Relaxed structures: amorphous Co87Hf7B6

A learned potential made each cell by melting and quenching, and DFT then relaxed it at 0 K.

A cell of the glass, with its volume free (B6Co86Hf7), relaxed in r2SCAN:
99
Lattice="10.3618 0 0 0 10.3618 0 0 0 10.3618" pbc="T T T"
Co 2.324 2.5 0.087
Hf 0.035 4.326 0.322
Co 7.546 6.783 0.329
Co 2.906 4.712 0.393
Co 1.341 10.298 0.461
Co 6.652 2.849 0.795
Co 3.663 6.916 0.932
Co 5.437 5.224 0.997
Co 7.723 9.035 0.989
Co 9.747 7.093 1.068
Co 4.286 2.972 1.345
Co 1.456 8.159 1.28
Co 5.755 7.912 1.541
Co 8.287 0.92 1.635
Co 0.257 1.613 1.61
Co 3.596 9.224 1.653
Hf 5.569 0.622 1.908
Co 7.612 5.135 1.897
Co 2.736 1.225 2.037
Co 1.613 5.883 1.995
Co 9.711 9.386 2.054
Co 8.843 3.169 2.217
Co 1.707 3.462 2.317
Co 3.686 5.029 2.682
Co 9.813 5.285 2.748
Co 5.968 3.747 2.933
Co 8.171 7.308 2.919
Co 1.389 9.772 2.996
Co 5.626 6.302 3.174
Co 0.457 7.463 3.317
Co 2.952 7.545 3.338
Co 7.478 9.739 3.381
Co 7.425 1.989 3.636
Co 9.549 0.975 3.691
Co 5.302 8.716 3.687
Co 3.538 10.283 3.841
Co 1.498 1.492 4.037
Hf 3.742 2.837 4.071
Co 10.239 3.262 4.193
Co 1.485 4.993 4.231
Co 7.798 4.544 4.309
B 3.297 5.8 4.474
Co 5.6 0.782 4.596
Co 9.535 6.129 4.821
Co 5.109 4.958 4.993
Hf 9.478 8.971 4.982
Co 1.894 9.407 5.316
Co 6.303 2.864 5.422
Hf 6.98 6.851 5.384
Co 4.191 7.324 5.387
Co 1.353 7.082 5.501
Co 6.665 9.348 5.614
Co 7.986 0.9 5.713
Co 0.118 1.2 5.912
Co 3.073 1.093 6.025
Co 1.807 3.042 6.032
Co 8.733 3.125 6
Co 4.344 9.505 5.956
Co 0.254 4.81 6.414
Co 2.824 5.387 6.401
B 8.601 5.257 6.524
Co 4.158 3.522 6.65
Co 5.268 1.474 6.965
Co 6.731 4.455 6.972
Co 9.418 7.168 6.975
B 0.687 8.415 6.966
B 7.859 8.455 7.009
Co 4.974 6.062 7.234
B 0.225 2.88 7.28
Co 2.689 8.132 7.301
Co 9.414 9.657 7.448
Co 5.912 8.241 7.544
Co 6.918 0.013 7.78
Co 1.108 6.407 7.844
Co 9.088 1.486 7.915
Hf 1.51 0.126 8.009
Co 7.408 6.337 8.081
Co 9.127 4.028 8.244
Co 4.174 10.039 8.158
Co 3.145 2.089 8.274
Co 7.082 2.55 8.307
Co 1.755 4.121 8.387
B 4.267 7.927 8.529
Co 3.261 6.137 8.809
Hf 4.844 3.999 9.111
Co 0.305 8.364 9.126
Co 8.053 8.501 9.079
Co 0.504 2.201 9.235
Co 9.438 6.29 9.237
Co 5.309 1.457 9.442
Co 5.553 6.743 9.537
Co 2.803 8.57 9.728
Co 7.388 4.618 9.763
Co 9.599 0.06 9.944
Co 7.311 0.527 9.943
Co 5.556 9.192 9.877
Co 1.397 6.452 10.094
Co 8.733 2.395 10.164
Co 3.508 0.478 10.283

A cell of the glass, with its volume free (B6Co88Hf7), relaxed in r2SCAN:
101
Lattice="10.4507 0 0 0 10.4507 0 0 0 10.4507" pbc="T T T"
Co 4.221 6.098 0.046
Co 4.983 1.973 0.086
Co 9.193 1.019 0.197
Co 1.23 7.521 0.333
Co 6.089 7.872 0.445
Co 2.12 5.144 0.546
Co 2.194 2.476 0.733
Co 10.321 3.162 0.747
Co 3.78 8.219 0.875
Co 7.893 9.364 0.901
Co 3.342 0.283 1.024
Co 6.841 0.973 1.048
Co 0.937 0.444 1.297
Co 4.033 3.764 1.301
Co 8.198 4.743 1.273
Co 10.406 5.655 1.438
B 1.849 9.122 1.501
Co 5.918 5.498 1.622
Co 5.467 9.721 1.776
Co 7.759 6.977 1.856
Co 8.49 2.441 2.081
Co 6.245 3.158 2.082
Hf 10.01 8.182 2.308
Co 9.195 0.25 2.448
Co 2.122 7.146 2.43
Co 3.766 5.691 2.513
Co 4.795 1.419 2.561
Co 1.805 4.013 2.699
Co 5.454 7.556 2.733
Co 0.462 1.981 3.047
Co 3.242 9.271 3.034
Co 9.815 4.043 3.087
B 9.053 5.963 3.082
Co 6.971 0.873 3.335
Co 2.623 1.156 3.301
Co 7.448 8.981 3.383
Co 4.124 3.416 3.626
Co 7.561 4.445 3.579
Co 0.916 9.915 3.587
Co 0.626 5.96 3.805
Co 5.203 9.854 4.105
Co 5.383 5.308 4.179
Co 7.447 6.711 4.269
Co 8.857 1.986 4.356
Co 3.916 7.379 4.511
Co 1.684 7.882 4.591
B 5.963 8.008 4.647
Co 6.353 2.78 4.706
Co 2.669 5.244 4.699
Co 9.055 10.126 4.802
Co 9.464 7.8 4.929
Co 2.366 2.754 4.954
Co 0.28 3.554 5.121
Co 9.243 5.507 5.12
Co 4.505 1.412 5.176
Co 0.537 1.029 5.319
B 8.603 3.673 5.319
Co 2.789 10.131 5.33
Co 6.912 0.542 5.643
Co 7.365 8.637 6.004
Co 4.379 3.964 6.062
Co 7.012 4.612 6.088
Co 5.781 6.6 6.124
Co 4.847 8.849 6.146
Co 0.471 9.094 6.109
Co 0.773 6.51 6.341
Co 8.264 2.207 6.683
Co 3.533 6.171 6.682
Co 1.803 4.411 6.863
Co 3.063 2.087 6.987
Co 2.547 8.28 6.972
Co 9.645 4.293 7.139
Co 0.681 2.34 7.285
Co 1.568 0.171 7.426
Hf 8.383 6.67 7.433
Co 4.001 10.401 7.532
Hf 5.756 2.252 7.703
Co 6.317 9.924 7.66
Hf 9.276 10.332 7.706
Co 5.53 5.199 7.975
B 0.287 5.663 8.136
Co 7.514 4.123 8.302
Co 0.265 7.948 8.35
Hf 5.012 7.699 8.523
Co 2.194 6.361 8.684
Co 9.295 2.5 8.797
Hf 3.448 3.988 8.916
Co 0.908 3.889 9.118
Co 7.675 8.643 9.116
Co 7.331 0.8 9.208
Co 3.128 1.361 9.235
Co 0.781 1.315 9.503
Hf 2.371 9.303 9.45
Co 9.257 4.837 9.641
Co 5.159 10.116 9.803
B 0.52 5.931 9.855
Co 7.039 6.059 9.871
Co 5.768 4.141 10.112
Co 9.205 7.186 10.212
Co 10.128 9.399 10.261
Co 7.631 2.925 10.352

A cell of the glass, with its volume free (B6Co86Hf7), relaxed in r2SCAN:
99
Lattice="10.3852 0 0 0 10.3852 0 0 0 10.3852" pbc="T T T"
Co 6.479 2.221 0.159
Co 8.522 0.968 0.323
Co 5.968 10.272 0.268
Co 8.055 4.313 0.521
Co 1.303 5.752 0.486
Co 7.825 6.776 0.474
B 9.438 8.154 0.627
Co 2.251 10.374 0.75
Co 4.264 1.51 0.792
Co 3.552 4.579 1.035
Co 4.011 8.678 1.092
Co 2.241 2.604 1.326
Co 5.09 6.403 1.361
Co 0.92 8.451 1.37
Co 10.25 3.67 1.58
Co 5.772 3.98 1.587
Co 2.78 6.896 1.817
Co 6.484 8.306 1.968
Co 7.971 2.438 2.092
Co 7.42 0.166 2.215
Hf 10.366 0.721 2.282
Hf 9.91 6.265 2.327
Co 8.815 8.775 2.318
B 8.326 4.336 2.549
Co 7.015 5.9 2.494
Co 4.852 10.078 2.646
Co 5.766 1.784 2.67
Co 1.872 4.8 2.665
Co 3.891 3.215 3.128
Co 2.63 9.111 3.116
Co 3.042 1.026 3.246
Co 4.328 5.43 3.4
Co 1.372 2.735 3.489
Co 4.753 7.779 3.527
Co 0.395 8.587 3.594
Co 9.434 3.157 3.815
Co 6.66 3.702 3.918
Co 2.083 6.767 4.001
Co 7.733 7.607 4.108
Co 6.564 9.649 4.173
Co 8.51 5.308 4.321
Co 7.68 1.551 4.414
Co 1.116 0.286 4.458
Co 8.994 9.934 4.674
Co 4.969 1.517 4.832
Co 0.393 4.912 4.775
Co 6.153 5.865 4.796
B 9.747 1.434 4.885
B 3.112 2.515 4.937
Co 2.621 4.484 5.057
Co 9.943 7.136 5.192
Co 4.813 3.921 5.505
Co 2.064 8.62 5.514
B 0.148 9.021 5.583
Co 0.864 2.543 5.686
Co 4.055 6.596 5.669
Hf 4.361 9.438 5.779
Co 2.706 0.906 6.077
Co 6.285 7.849 6.065
Co 6.736 0.173 6.257
Co 7.993 6.29 6.322
Co 1.707 6.374 6.257
Co 6.53 2.541 6.375
Hf 8.857 3.71 6.463
Co 0.44 0.214 6.691
Co 8.812 1.229 6.82
Co 3.08 2.881 7.123
Co 6.146 5.21 7.128
Hf 8.606 8.854 7.087
Co 1.161 4.32 7.198
Co 9.944 6.083 7.364
B 4.988 3.596 7.541
Co 0.679 8.23 7.491
Co 3.592 5.195 7.609
Co 2.995 7.773 7.636
Co 5.067 7.118 7.959
Co 2.351 10.012 7.969
Co 0.72 2.194 8.052
Hf 4.906 1.205 8.157
Co 6.163 9.24 8.182
Co 7.36 7.155 8.465
Co 7.483 0.726 8.62
Co 6.76 3.307 8.554
Co 1.553 6.175 8.616
Co 8.197 5.126 8.722
Co 8.914 2.556 9.026
Co 4.084 9.313 9.286
Co 2.558 1.505 9.408
Co 2.168 3.909 9.423
Hf 0.05 10.013 9.428
Co 4.435 3.409 9.523
Co 10.248 4.441 9.451
Co 9.868 7.1 9.476
Co 5.898 5.375 9.689
Co 3.61 6.391 9.824
Co 2.003 8.181 9.777
Co 7.943 9.075 10.036
Co 5.777 7.844 10.089
Co 0.412 2.118 10.376

A cell of the glass, with its volume free (B6Co88Hf7), relaxed in r2SCAN:
101
Lattice="10.4344 0 0 0 10.4344 0 0 0 10.4344" pbc="T T T"
Co 1.283 6.14 0.14
Co 7.355 0.407 0.294
Co 3.322 1.406 0.379
Co 3.673 5.476 0.416
Co 5.316 7.461 0.39
Co 9.862 2.74 0.467
Co 6.071 4.706 0.453
B 10.206 4.787 0.62
Co 1.824 3.927 0.728
Hf 9.934 10.106 0.711
Co 7.592 8.571 0.773
Co 5.088 9.958 1.086
Co 3.119 7.708 1.19
Co 5.53 2.097 1.344
Co 2.289 9.855 1.324
Co 1.283 1.673 1.377
Co 7.59 6.256 1.376
Co 0.777 7.959 1.563
Co 7.813 2.027 1.823
Co 3.931 3.645 1.912
Co 8.586 4.122 1.977
B 0.227 3.777 2.099
Co 4.914 6.16 2.304
Co 2.395 5.752 2.404
Co 10.387 5.826 2.437
Co 9.116 7.859 2.518
Co 9.966 1.974 2.833
Co 6.244 4.267 2.837
Co 8.511 10.364 2.803
Co 6.195 0.484 2.889
Co 4.116 8.958 2.931
Hf 3.295 1.078 3.128
Hf 6.491 8.158 3.128
Co 1.881 3.414 3.172
Co 0.754 10.178 3.198
Co 8.004 5.648 3.659
Co 1.253 7.793 3.725
Co 5.174 2.5 3.942
Co 3.98 4.676 3.98
Co 3.512 7.023 4.133
Co 9.984 4.038 4.2
Hf 7.648 2.404 4.513
Co 1.586 5.286 4.622
Co 5.835 6.026 4.618
Co 9.507 8.856 4.555
Co 9.722 0.906 4.831
Co 9.846 6.47 4.755
Co 2.891 9.201 4.811
Co 7.489 9.939 4.802
Co 5.148 0 4.917
Co 1.26 2.06 4.919
Co 3.382 3.13 5.446
Co 7.705 7.402 5.351
Co 5.043 8.147 5.601
Co 0.828 9.803 5.661
Co 5.782 4.099 5.817
Co 3.061 0.85 5.904
Co 8.139 4.82 5.922
Co 1.306 7.319 5.97
B 6.816 0.661 6.264
Co 9.864 2.878 6.339
Co 5.248 1.878 6.42
Hf 3.492 5.899 6.541
Co 0.181 5.181 6.598
Co 8.875 0.112 6.751
Co 9.563 8.058 6.807
Co 6.928 9.077 6.919
Co 1.729 3.411 7.04
Co 6.339 6.349 6.977
Co 7.559 2.563 7.067
Co 1.033 1.094 7.221
Hf 2.62 9.033 7.425
Co 4.934 10.173 7.433
Co 4.275 3.691 7.617
B 7.799 7.545 7.666
B 8.844 4.033 7.776
Co 8.902 6.006 8.057
Co 4.97 7.841 8.074
Co 3.368 1.454 8.182
Co 0.86 6.82 8.232
Co 0.113 9.536 8.242
Co 7.061 0.662 8.299
B 5.859 2.54 8.275
Co 6.768 4.417 8.269
Hf 9.426 1.726 8.738
Co 2.483 4.824 8.852
Co 4.92 5.614 8.927
Co 8.429 9.068 8.941
Co 0.115 4.46 9.017
Co 3.133 7.12 9.249
Co 1.601 2.601 9.284
Co 7.067 6.783 9.428
Co 6.126 9.226 9.421
Co 1.589 0.35 9.537
Co 5.237 1.04 9.605
Co 3.703 9.505 9.715
Co 4.329 3.331 9.896
Co 1.383 8.487 9.884
Co 7.117 2.669 9.956
Co 8.376 4.713 10.015
Co 9.518 7.034 10.409
